Relaxed structures from a DFT study of H at the coincidence interface of Ru(0001) with O-terminated α-quartz SiO2(0001)

They can include metastable forms and reference structures, such as a clean host or a free molecule. Learned potentials proposed many of the starting structures, and made any amorphous part.

A periodic cell (HO48Ru91Si20), relaxed in r2SCAN with the first 25 atoms held:
160
Lattice="9.4652 2.342 0 -6.7608 7.0261 0 0.3336 -0.0335 25.4261" pbc="T T T"
Si 2.09 1.326 21.896
Si 6.592 3.058 21.914
Si 3.557 6.033 21.892
Si -1.089 5.077 21.99
O 6.552 4.449 22.728
O 3.452 4.636 22.679
O 1.813 2.608 22.83
O -4.709 7.048 22.891
O 6.249 1.89 23.028
O -1.665 6.231 23.013
O 3.222 7.204 22.991
O -0.812 3.856 23.058
Ru -3.401 7.061 24.588
Ru -0.599 7.055 24.646
Ru 7.449 2.318 24.739
Ru -0.624 2.4 24.715
Ru 2.076 2.408 24.726
Ru 4.856 2.367 24.683
Ru -1.95 4.682 24.677
Ru 0.694 4.678 24.705
Ru 3.458 4.68 24.659
Ru 6.185 4.686 24.655
Ru 2.101 7.044 24.679
Ru -5.979 7.071 24.673
Ru 4.692 7.06 24.674
Ru 1.763 0.832 1.289
Ru -2.319 3.179 1.302
Ru 0.401 3.175 1.325
Ru 3.115 3.179 1.304
Ru 5.805 3.202 1.317
Ru 8.522 3.175 1.297
Ru -3.662 5.539 1.264
Ru -0.962 5.541 1.286
Ru 1.751 5.519 1.28
Ru 4.46 5.526 1.279
Ru -2.302 7.858 1.278
Ru 0.398 7.863 1.328
Ru 3.086 7.871 1.31
Ru -0.956 2.403 3.446
Ru 1.761 2.403 3.432
Ru 4.451 2.402 3.432
Ru 7.166 2.413 3.445
Ru -2.318 4.75 3.419
Ru 3.105 4.748 3.441
Ru 0.404 4.752 3.426
Ru 5.797 4.755 3.433
Ru -6.359 7.096 3.437
Ru -3.652 7.089 3.43
Ru -0.956 7.091 3.434
Ru 1.752 7.08 3.436
Ru 4.458 7.086 3.43
Ru 1.758 0.841 5.579
Ru -2.308 3.188 5.569
Ru 0.403 3.187 5.575
Ru 3.108 3.189 5.572
Ru 5.804 3.186 5.585
Ru 8.515 3.181 5.569
Ru -3.661 5.53 5.569
Ru -0.953 5.529 5.57
Ru 1.754 5.526 5.577
Ru 4.455 5.532 5.576
Ru -2.305 7.869 5.568
Ru 0.399 7.867 5.569
Ru 3.105 7.868 5.586
Ru 0.414 0.07 7.71
Ru -0.955 2.404 7.7
Ru 1.755 2.399 7.703
Ru 4.463 2.399 7.722
Ru 7.159 2.407 7.706
Ru -2.296 4.746 7.699
Ru 0.393 4.749 7.705
Ru 3.114 4.748 7.726
Ru 5.803 4.738 7.712
Ru -3.648 7.095 7.716
Ru -0.961 7.096 7.711
Ru 1.749 7.093 7.711
Ru 4.462 7.082 7.72
Ru -2.309 3.173 9.819
Ru 0.386 3.17 9.815
Ru 3.124 3.194 9.846
Ru 8.514 3.189 9.819
Ru -3.642 5.548 9.839
Ru 1.768 5.522 9.839
Ru -0.96 5.557 9.85
Ru 0.379 7.862 9.843
Ru 3.106 7.857 9.822
Ru 1.796 0.829 9.871
Ru 5.803 3.166 9.885
Ru 4.446 5.511 9.875
Ru -2.307 7.862 9.889
Ru 0.355 0.039 11.822
Ru 1.725 2.421 11.849
Ru 0.411 4.703 11.806
Ru -0.94 2.401 11.868
Ru 7.257 2.423 11.891
Ru 4.452 2.508 11.939
Ru -2.308 4.655 11.855
Ru 5.848 4.791 11.905
Ru 1.69 7.085 11.873
Ru 4.471 7.167 11.879
Ru 3.018 4.691 11.982
Ru -0.861 7.049 12.002
Ru -3.707 6.993 12.05
H 3.168 6.319 12.804
O -2.241 7.981 13.385
O 8.87 2.155 13.594
O -3.03 3.68 13.565
O 1.449 4.437 13.593
O -4.502 5.819 13.715
O 0.441 6.866 13.657
O -0.827 2.383 13.835
O 3.923 3.346 13.77
Si -0.342 1.063 14.618
Si 4.48 2.107 14.637
Si -3.706 4.712 14.624
Si 1.025 5.664 14.601
O 1.203 1.296 15.059
O 5.954 2.492 15.145
O 2.273 6.305 15.388
O -2.563 5.441 15.499
O 4.842 6.187 15.626
O 0.007 5.077 15.692
O 3.624 1.567 15.882
O 8.37 2.995 15.993
Si 2.095 1.358 16.398
Si 3.462 6.05 16.441
Si 6.893 2.566 16.459
Si -1.374 4.997 16.503
O -1.589 3.499 17.054
O 3.307 4.581 17.086
O 0.079 8.133 17.132
O -4.794 7.021 17.236
O 1.679 2.58 17.375
O 6.437 3.679 17.542
O 3.418 7.108 17.648
O -1.355 6.011 17.754
Si -2.257 2.596 18.217
Si 2.389 3.798 18.166
Si -0.719 7.379 18.316
Si -5.494 6.098 18.361
O 1.258 4.749 18.831
O 4.836 1.244 18.887
O 6.09 5.79 18.997
O 2.666 9.116 19.028
O -1.118 2.117 19.26
O 3.303 3.284 19.379
O -4.361 5.796 19.482
O 0.345 7.1 19.493
Si 4.304 2.225 20.049
Si 1.157 5.825 20.044
Si -0.422 0.91 20.081
Si -3.571 4.553 20.154
O 2.626 6.203 20.574
O 0.964 1.374 20.742
O 5.527 3.032 20.707
O -2.122 4.937 20.763
O 3.539 1.365 21.177
O 8.045 2.75 21.251
O 0.362 5.307 21.346
O 5.052 6.317 21.38

A periodic cell (HO48Ru91Si20), relaxed in r2SCAN with the first 25 atoms held:
160
Lattice="9.4652 2.342 0 -6.7608 7.0261 0 0.3336 -0.0335 25.4261" pbc="T T T"
Si 2.09 1.326 21.896
Si 6.592 3.058 21.914
Si 3.557 6.033 21.892
Si -1.089 5.077 21.99
O 6.552 4.449 22.728
O 3.452 4.636 22.679
O 1.813 2.608 22.83
O -4.709 7.048 22.891
O 6.249 1.89 23.028
O -1.665 6.231 23.013
O 3.222 7.204 22.991
O -0.812 3.856 23.058
Ru -3.401 7.061 24.588
Ru -0.599 7.055 24.646
Ru 7.449 2.318 24.739
Ru -0.624 2.4 24.715
Ru 2.076 2.408 24.726
Ru 4.856 2.367 24.683
Ru -1.95 4.682 24.677
Ru 0.694 4.678 24.705
Ru 3.458 4.68 24.659
Ru 6.185 4.686 24.655
Ru 2.101 7.044 24.679
Ru -5.979 7.071 24.673
Ru 4.692 7.06 24.674
Ru 1.766 0.836 1.289
Ru -2.315 3.182 1.301
Ru 0.404 3.18 1.324
Ru 3.118 3.184 1.304
Ru 5.81 3.207 1.315
Ru 8.525 3.18 1.296
Ru -3.658 5.543 1.263
Ru -0.958 5.546 1.286
Ru 1.755 5.524 1.279
Ru 4.464 5.529 1.28
Ru -2.297 7.863 1.276
Ru 0.403 7.867 1.328
Ru 3.09 7.876 1.31
Ru -0.948 2.413 3.445
Ru 1.77 2.413 3.431
Ru 4.461 2.412 3.428
Ru 7.174 2.423 3.444
Ru -2.309 4.76 3.418
Ru 0.413 4.762 3.425
Ru 3.113 4.758 3.437
Ru 5.805 4.765 3.433
Ru -6.352 7.106 3.437
Ru -3.642 7.098 3.428
Ru -0.948 7.1 3.433
Ru 1.758 7.091 3.434
Ru 4.468 7.097 3.425
Ru 1.773 0.858 5.572
Ru -2.293 3.205 5.568
Ru 0.416 3.204 5.571
Ru 3.121 3.202 5.57
Ru 5.821 3.202 5.584
Ru 8.53 3.2 5.568
Ru -3.644 5.549 5.571
Ru -0.94 5.545 5.573
Ru 1.765 5.542 5.574
Ru 4.47 5.55 5.571
Ru -2.291 7.884 5.57
Ru 0.409 7.885 5.57
Ru 3.12 7.886 5.582
Ru 0.434 0.094 7.711
Ru -0.929 2.429 7.704
Ru 1.772 2.422 7.704
Ru 4.483 2.424 7.715
Ru 7.173 2.431 7.705
Ru -2.275 4.771 7.707
Ru 0.406 4.768 7.707
Ru 3.13 4.776 7.708
Ru 5.823 4.762 7.702
Ru -3.627 7.113 7.724
Ru -0.945 7.109 7.718
Ru 1.76 7.116 7.703
Ru 4.481 7.107 7.711
Ru -2.284 3.196 9.819
Ru 0.419 3.185 9.833
Ru 3.125 3.224 9.822
Ru 8.536 3.219 9.818
Ru 1.779 5.549 9.816
Ru 4.471 5.533 9.846
Ru 0.392 7.886 9.837
Ru 3.121 7.88 9.803
Ru 1.82 0.847 9.873
Ru 5.842 3.194 9.855
Ru -3.629 5.563 9.85
Ru -0.941 5.581 9.886
Ru -2.284 7.878 9.882
Ru 0.383 0.052 11.813
Ru 0.481 4.727 11.827
Ru 1.708 7.117 11.832
Ru 4.444 7.15 11.836
Ru -0.91 2.435 11.871
Ru 1.83 2.448 11.878
Ru 7.3 2.434 11.909
Ru 4.396 2.47 11.864
Ru -2.303 4.672 11.871
Ru 3.053 4.793 11.896
Ru 5.842 4.854 11.915
Ru -3.614 7 12.086
Ru -0.887 7.073 12.094
H 5.87 3.237 12.761
O 8.815 2.202 13.546
O -3.068 3.673 13.585
O 1.61 4.64 13.609
O 0.509 6.985 13.628
O 3.385 2.62 13.653
O -4.651 5.725 13.693
O -2.208 7.368 13.688
O -0.827 2.441 13.82
Si -0.459 1.089 14.61
Si 4.264 1.673 14.638
Si -3.891 4.616 14.632
Si 0.951 5.749 14.613
O 5.6 2.467 15.117
O 1.042 1.259 15.166
O -0.257 5.079 15.436
O 4.57 6.023 15.485
O -2.856 5.283 15.667
O 2.006 6.373 15.654
O 8.087 3.01 15.86
O 3.49 1.269 15.99
Si 6.631 2.567 16.366
Si 1.954 1.181 16.484
Si -1.494 4.918 16.453
Si 3.311 5.921 16.483
O -1.568 3.412 17.036
O 3.116 4.401 16.987
O -0.085 8.139 17.05
O -5.038 6.8 17.202
O 1.619 2.362 17.538
O 6.273 3.687 17.483
O -1.352 5.929 17.7
O 3.464 6.833 17.799
Si 2.336 3.653 18.194
Si 7.186 4.843 18.175
Si -0.744 7.308 18.263
Si 3.92 8.244 18.429
O 4.83 1.117 18.947
O 1.238 4.609 18.903
O 6.146 5.718 19.03
O -1.132 1.915 19.153
O 2.651 8.907 19.164
O 3.37 3.243 19.346
O 0.402 7.026 19.359
O -4.315 5.734 19.468
Si 1.166 5.779 20.026
Si -0.414 0.81 20.089
Si 4.331 2.174 20.05
Si -3.542 4.496 20.159
O 2.629 6.17 20.569
O 0.97 1.344 20.723
O 5.56 2.994 20.684
O -2.102 4.904 20.762
O 3.549 1.37 21.206
O 8.064 2.749 21.303
O 0.354 5.363 21.357
O 5.058 6.301 21.387

A periodic cell (O48Ru91Si20), relaxed in r2SCAN with the first 25 atoms held:
159
Lattice="9.4652 2.342 0 -6.7608 7.0261 0 0.3336 -0.0335 25.4261" pbc="T T T"
Si 2.09 1.326 21.896
Si 6.592 3.058 21.914
Si 3.557 6.033 21.892
Si -1.089 5.077 21.99
O 6.552 4.449 22.728
O 3.452 4.636 22.679
O 1.813 2.608 22.83
O -4.709 7.048 22.891
O 6.249 1.89 23.028
O -1.665 6.231 23.013
O 3.222 7.204 22.991
O -0.812 3.856 23.058
Ru -3.401 7.061 24.588
Ru -0.599 7.055 24.646
Ru 7.449 2.318 24.739
Ru -0.624 2.4 24.715
Ru 2.076 2.408 24.726
Ru 4.856 2.367 24.683
Ru -1.95 4.682 24.677
Ru 0.694 4.678 24.705
Ru 3.458 4.68 24.659
Ru 6.185 4.686 24.655
Ru 2.101 7.044 24.679
Ru -5.979 7.071 24.673
Ru 4.692 7.06 24.674
Ru 1.766 0.837 1.289
Ru -2.316 3.183 1.302
Ru 0.404 3.181 1.324
Ru 3.118 3.185 1.305
Ru 5.81 3.207 1.317
Ru 8.525 3.18 1.297
Ru -3.659 5.543 1.263
Ru -0.958 5.546 1.286
Ru 1.754 5.524 1.279
Ru 4.464 5.53 1.28
Ru -2.298 7.864 1.277
Ru 0.402 7.867 1.328
Ru 3.09 7.876 1.31
Ru -0.949 2.414 3.447
Ru 1.769 2.414 3.432
Ru 4.458 2.413 3.429
Ru 7.174 2.423 3.444
Ru -2.31 4.761 3.419
Ru 0.412 4.763 3.426
Ru 3.112 4.759 3.438
Ru 5.804 4.766 3.434
Ru -6.353 7.106 3.438
Ru -3.644 7.098 3.43
Ru -0.949 7.1 3.435
Ru 1.757 7.091 3.435
Ru 4.467 7.098 3.426
Ru 1.77 0.858 5.574
Ru -2.295 3.207 5.568
Ru 0.414 3.205 5.573
Ru 3.117 3.204 5.57
Ru 5.818 3.203 5.583
Ru 8.529 3.201 5.567
Ru -0.941 5.546 5.576
Ru 1.762 5.543 5.576
Ru -3.647 5.55 5.573
Ru 4.468 5.551 5.571
Ru -2.294 7.885 5.569
Ru 0.408 7.886 5.569
Ru 3.118 7.887 5.584
Ru 0.431 0.095 7.713
Ru -0.933 2.43 7.707
Ru 1.768 2.422 7.707
Ru 4.478 2.424 7.711
Ru 7.172 2.432 7.702
Ru -2.279 4.773 7.708
Ru 0.402 4.769 7.712
Ru 3.126 4.778 7.71
Ru 5.819 4.764 7.702
Ru -3.632 7.114 7.727
Ru -0.949 7.112 7.719
Ru 1.758 7.117 7.706
Ru 4.478 7.108 7.715
Ru -2.29 3.196 9.825
Ru 0.413 3.185 9.838
Ru 3.123 3.224 9.823
Ru 5.84 3.195 9.849
Ru 8.53 3.216 9.823
Ru 1.774 5.552 9.819
Ru 0.389 7.892 9.84
Ru 3.119 7.88 9.81
Ru 1.814 0.848 9.881
Ru 4.472 5.534 9.852
Ru -3.632 5.566 9.86
Ru -0.947 5.585 9.889
Ru -2.29 7.883 9.883
Ru 0.372 0.047 11.821
Ru 4.423 2.499 11.842
Ru 0.472 4.727 11.828
Ru 1.7 7.118 11.836
Ru 4.443 7.148 11.846
Ru -0.919 2.427 11.877
Ru 1.818 2.455 11.879
Ru 7.258 2.454 11.894
Ru -2.307 4.668 11.877
Ru 3.051 4.79 11.898
Ru 5.84 4.81 11.899
Ru -3.637 6.998 12.102
Ru -0.892 7.092 12.09
O 8.819 2.195 13.558
O -3.084 3.647 13.573
O 1.606 4.624 13.603
O 0.503 6.974 13.628
O 3.513 2.726 13.652
O -4.635 5.727 13.7
O -2.212 7.406 13.673
O -0.826 2.428 13.829
Si -0.425 1.081 14.615
Si 4.333 1.724 14.628
Si -3.866 4.614 14.628
Si 0.971 5.747 14.61
O 1.093 1.262 15.135
O 5.705 2.46 15.094
O -0.209 5.077 15.47
O 4.613 6.036 15.513
O -2.809 5.296 15.63
O 2.049 6.386 15.617
O 8.166 3.007 15.901
O 3.536 1.338 15.974
Si 6.696 2.567 16.375
Si 1.998 1.212 16.463
Si -1.472 4.93 16.456
Si 3.333 5.947 16.483
O -1.562 3.428 17.041
O 3.135 4.435 17.004
O -0.049 8.141 17.066
O -4.971 6.835 17.201
O 1.631 2.393 17.508
O 6.304 3.689 17.479
O -1.353 5.949 17.699
O 3.465 6.883 17.782
Si 2.34 3.673 18.19
Si 7.189 4.862 18.178
Si -0.738 7.321 18.269
Si 3.938 8.286 18.415
O 4.833 1.139 18.938
O 1.235 4.624 18.897
O 6.132 5.738 19.015
O 2.658 8.954 19.128
O -1.138 1.955 19.178
O 3.359 3.25 19.351
O 0.394 7.036 19.38
O -4.321 5.753 19.48
Si 4.327 2.183 20.05
Si 1.164 5.785 20.031
Si -0.416 0.83 20.086
Si -3.547 4.507 20.157
O 2.628 6.175 20.569
O 0.967 1.351 20.728
O 5.554 3.002 20.689
O -2.104 4.904 20.762
O 3.547 1.369 21.201
O 8.06 2.744 21.292
O 0.355 5.358 21.359
O 5.057 6.3 21.384

A periodic cell (HO48Ru91Si20), relaxed in r2SCAN with the first 25 atoms held:
160
Lattice="9.4652 2.342 0 -6.7608 7.0261 0 0.3336 -0.0335 25.4261" pbc="T T T"
Si 2.09 1.326 21.896
Si 6.592 3.058 21.914
Si 3.557 6.033 21.892
Si -1.089 5.077 21.99
O 6.552 4.449 22.728
O 3.452 4.636 22.679
O 1.813 2.608 22.83
O -4.709 7.048 22.891
O 6.249 1.89 23.028
O -1.665 6.231 23.013
O 3.222 7.204 22.991
O -0.812 3.856 23.058
Ru -3.401 7.061 24.588
Ru -0.599 7.055 24.646
Ru 7.449 2.318 24.739
Ru -0.624 2.4 24.715
Ru 2.076 2.408 24.726
Ru 4.856 2.367 24.683
Ru -1.95 4.682 24.677
Ru 0.694 4.678 24.705
Ru 3.458 4.68 24.659
Ru 6.185 4.686 24.655
Ru 2.101 7.044 24.679
Ru -5.979 7.071 24.673
Ru 4.692 7.06 24.674
Ru 1.762 0.834 1.287
Ru -2.32 3.18 1.302
Ru 0.4 3.177 1.324
Ru 3.115 3.181 1.305
Ru 5.805 3.203 1.317
Ru 8.521 3.177 1.296
Ru -3.663 5.54 1.264
Ru -0.963 5.543 1.286
Ru 1.751 5.52 1.28
Ru 4.46 5.526 1.28
Ru -2.303 7.859 1.278
Ru 0.397 7.864 1.328
Ru 3.085 7.873 1.31
Ru -0.958 2.406 3.445
Ru 1.76 2.405 3.433
Ru 4.45 2.405 3.431
Ru 7.165 2.415 3.445
Ru 3.103 4.75 3.438
Ru -2.319 4.753 3.419
Ru 0.403 4.756 3.426
Ru 5.795 4.758 3.433
Ru -6.36 7.099 3.437
Ru -3.655 7.093 3.431
Ru -0.958 7.094 3.434
Ru 1.748 7.085 3.434
Ru 4.458 7.09 3.426
Ru 1.755 0.847 5.578
Ru -2.311 3.193 5.566
Ru 0.4 3.192 5.575
Ru 3.105 3.193 5.573
Ru 5.801 3.191 5.582
Ru 8.514 3.188 5.57
Ru -3.663 5.537 5.571
Ru -0.957 5.534 5.571
Ru 1.75 5.531 5.574
Ru 4.452 5.538 5.572
Ru -2.308 7.875 5.571
Ru 0.394 7.873 5.569
Ru 3.103 7.875 5.585
Ru 0.41 0.078 7.712
Ru -0.959 2.411 7.7
Ru 1.751 2.407 7.708
Ru 4.46 2.404 7.722
Ru 7.154 2.415 7.708
Ru 5.799 4.745 7.707
Ru -2.303 4.754 7.7
Ru 0.386 4.757 7.704
Ru 3.112 4.755 7.717
Ru -3.652 7.102 7.724
Ru -0.969 7.104 7.715
Ru 1.743 7.102 7.706
Ru 4.458 7.09 7.712
Ru -2.314 3.178 9.82
Ru 0.375 3.181 9.815
Ru 3.125 3.208 9.848
Ru 8.507 3.203 9.82
Ru -3.653 5.549 9.848
Ru 1.766 5.536 9.819
Ru 0.374 7.869 9.845
Ru 3.105 7.865 9.81
Ru 1.791 0.842 9.874
Ru 5.798 3.173 9.883
Ru 4.445 5.525 9.86
Ru -0.969 5.567 9.854
Ru -2.314 7.871 9.9
Ru 0.422 4.73 11.795
Ru -6.437 7.048 11.837
Ru 1.708 7.098 11.838
Ru -0.945 2.413 11.875
Ru 7.253 2.431 11.892
Ru 1.726 2.497 11.868
Ru 4.444 2.525 11.948
Ru -2.314 4.659 11.863
Ru 3.029 4.742 11.925
Ru 5.817 4.806 11.898
Ru 4.449 7.15 11.855
Ru -0.861 7.062 12.01
Ru -3.653 6.963 12.079
H 1.714 0.912 12.716
O -2.199 7.973 13.405
O 8.817 2.167 13.604
O -3.031 3.615 13.562
O 1.521 4.486 13.561
O 0.484 6.882 13.642
O -4.551 5.705 13.726
O -0.792 2.401 13.84
O 3.893 3.317 13.784
Si -0.354 1.068 14.63
Si -3.709 4.637 14.631
Si 1.067 5.686 14.589
Si 4.479 2.096 14.653
O 1.192 1.262 15.082
O 5.94 2.512 15.168
O 2.307 6.323 15.391
O -2.549 5.395 15.463
O 0.034 5.078 15.659
O 4.876 6.123 15.676
O 3.621 1.537 15.889
O 8.355 3.018 16.005
Si 2.095 1.326 16.412
Si 6.884 2.583 16.476
Si -1.35 4.987 16.472
Si 3.474 6.027 16.459
O -1.554 3.496 17.05
O 3.277 4.555 17.083
O 0.084 8.147 17.142
O -4.785 6.985 17.241
O 1.675 2.542 17.395
O 6.434 3.694 17.561
O -1.347 6.016 17.713
O 3.428 7.078 17.675
Si -2.244 2.61 18.217
Si 2.377 3.772 18.175
Si -0.718 7.372 18.307
Si -5.499 6.082 18.374
O 1.248 4.722 18.846
O 4.835 1.226 18.893
O 6.104 5.819 18.983
O 2.659 9.116 19.022
O -1.115 2.125 19.269
O 3.306 3.272 19.382
O -4.375 5.802 19.509
O 0.344 7.08 19.483
Si 1.157 5.813 20.045
Si -0.422 0.91 20.08
Si 4.308 2.214 20.051
Si -3.571 4.558 20.159
O 2.625 6.199 20.573
O 0.967 1.37 20.74
O 5.53 3.026 20.705
O -2.121 4.943 20.765
O 3.543 1.361 21.184
O 8.046 2.75 21.252
O 0.364 5.308 21.354
O 5.055 6.304 21.378

A periodic cell (HO48Ru91Si20), relaxed in r2SCAN with the first 25 atoms held:
160
Lattice="9.4652 2.342 0 -6.7608 7.0261 0 0.3336 -0.0335 25.4261" pbc="T T T"
Si 2.09 1.326 21.896
Si 6.592 3.058 21.914
Si 3.557 6.033 21.892
Si -1.089 5.077 21.99
O 6.552 4.449 22.728
O 3.452 4.636 22.679
O 1.813 2.608 22.83
O -4.709 7.048 22.891
O 6.249 1.89 23.028
O -1.665 6.231 23.013
O 3.222 7.204 22.991
O -0.812 3.856 23.058
Ru -3.401 7.061 24.588
Ru -0.599 7.055 24.646
Ru 7.449 2.318 24.739
Ru -0.624 2.4 24.715
Ru 2.076 2.408 24.726
Ru 4.856 2.367 24.683
Ru -1.95 4.682 24.677
Ru 0.694 4.678 24.705
Ru 3.458 4.68 24.659
Ru 6.185 4.686 24.655
Ru 2.101 7.044 24.679
Ru -5.979 7.071 24.673
Ru 4.692 7.06 24.674
Ru 1.761 0.832 1.289
Ru -2.321 3.177 1.302
Ru 0.399 3.174 1.325
Ru 3.114 3.178 1.305
Ru 5.804 3.2 1.317
Ru 8.52 3.174 1.297
Ru -3.664 5.537 1.265
Ru -0.963 5.54 1.284
Ru 1.75 5.517 1.279
Ru 4.46 5.523 1.28
Ru -2.303 7.856 1.278
Ru 0.397 7.861 1.328
Ru 3.085 7.87 1.31
Ru -0.96 2.4 3.446
Ru 1.758 2.4 3.433
Ru 4.449 2.399 3.433
Ru 7.163 2.408 3.445
Ru -2.32 4.747 3.422
Ru 0.401 4.75 3.426
Ru 3.101 4.743 3.438
Ru 5.794 4.752 3.434
Ru -6.363 7.092 3.437
Ru -3.655 7.085 3.429
Ru -0.96 7.087 3.435
Ru 1.747 7.077 3.434
Ru 4.456 7.082 3.427
Ru 1.754 0.836 5.576
Ru -2.314 3.182 5.57
Ru 0.396 3.182 5.576
Ru 3.104 3.181 5.573
Ru 5.799 3.179 5.585
Ru 8.51 3.177 5.568
Ru -3.665 5.525 5.572
Ru -0.959 5.522 5.571
Ru 1.747 5.519 5.576
Ru 4.451 5.525 5.575
Ru -2.31 7.863 5.572
Ru 0.392 7.86 5.571
Ru 3.1 7.862 5.582
Ru -0.959 2.398 7.7
Ru 1.747 2.394 7.705
Ru 4.456 2.388 7.729
Ru 7.152 2.398 7.706
Ru -2.303 4.741 7.711
Ru 0.384 4.743 7.707
Ru 3.108 4.739 7.72
Ru 5.796 4.729 7.713
Ru -6.353 7.088 7.705
Ru -3.653 7.088 7.714
Ru -0.97 7.086 7.719
Ru 1.741 7.085 7.706
Ru 4.455 7.075 7.713
Ru -2.315 3.153 9.819
Ru 0.378 3.161 9.818
Ru 8.509 3.182 9.817
Ru -3.662 5.539 9.85
Ru 1.763 5.516 9.824
Ru 3.1 7.848 9.809
Ru 0.372 7.854 9.843
Ru 1.788 0.823 9.86
Ru 3.119 3.19 9.852
Ru 5.793 3.15 9.887
Ru -0.967 5.548 9.871
Ru 4.441 5.503 9.86
Ru -2.32 7.847 9.902
Ru 1.727 2.41 11.847
Ru 0.461 4.696 11.832
Ru -6.401 7.047 11.816
Ru 1.7 7.091 11.839
Ru -0.935 2.392 11.868
Ru 7.253 2.415 11.89
Ru -2.372 4.621 11.875
Ru 3.023 4.722 11.936
Ru 5.817 4.775 11.899
Ru 4.439 7.134 11.854
Ru 4.43 2.496 11.952
Ru -3.733 6.981 12.043
Ru -0.849 7.1 12.051
H -1.047 5.341 12.761
O -2.252 7.981 13.411
O 8.904 2.182 13.595
O -3.08 3.592 13.576
O 1.561 4.594 13.593
O -4.565 5.726 13.711
O 0.528 7.006 13.673
O -0.778 2.414 13.831
O 3.893 3.333 13.781
Si -0.313 1.086 14.616
Si -3.732 4.653 14.626
Si 1.079 5.787 14.613
Si 4.478 2.114 14.656
O 1.233 1.304 15.065
O 5.953 2.518 15.147
O -2.564 5.409 15.448
O 2.295 6.407 15.458
O 0.017 5.149 15.635
O 4.86 6.151 15.684
O 3.642 1.568 15.914
O 8.38 3.029 15.982
Si 2.11 1.346 16.415
Si 6.903 2.606 16.453
Si -1.358 5.025 16.458
Si 3.474 6.054 16.492
O -1.53 3.533 17.046
O 3.266 4.57 17.083
O 0.096 8.182 17.145
O -4.787 6.994 17.228
O 1.676 2.55 17.407
O 6.451 3.733 17.523
O -1.361 6.058 17.695
O 3.459 7.078 17.727
Si -2.233 2.641 18.201
Si 2.372 3.787 18.181
Si -0.717 7.403 18.3
Si -5.484 6.106 18.385
O 1.24 4.737 18.844
O 4.836 1.257 18.886
O 6.109 5.847 18.963
O 2.668 9.14 19.017
O -1.119 2.142 19.265
O 3.301 3.294 19.391
O -4.358 5.838 19.523
O 0.336 7.093 19.48
Si 1.151 5.827 20.045
Si -0.424 0.928 20.077
Si 4.303 2.231 20.052
Si -3.57 4.571 20.153
O 2.618 6.207 20.578
O 0.962 1.383 20.744
O 5.526 3.037 20.71
O -2.12 4.941 20.766
O 3.54 1.366 21.179
O 8.043 2.757 21.244
O 0.361 5.317 21.353
O 5.05 6.303 21.363
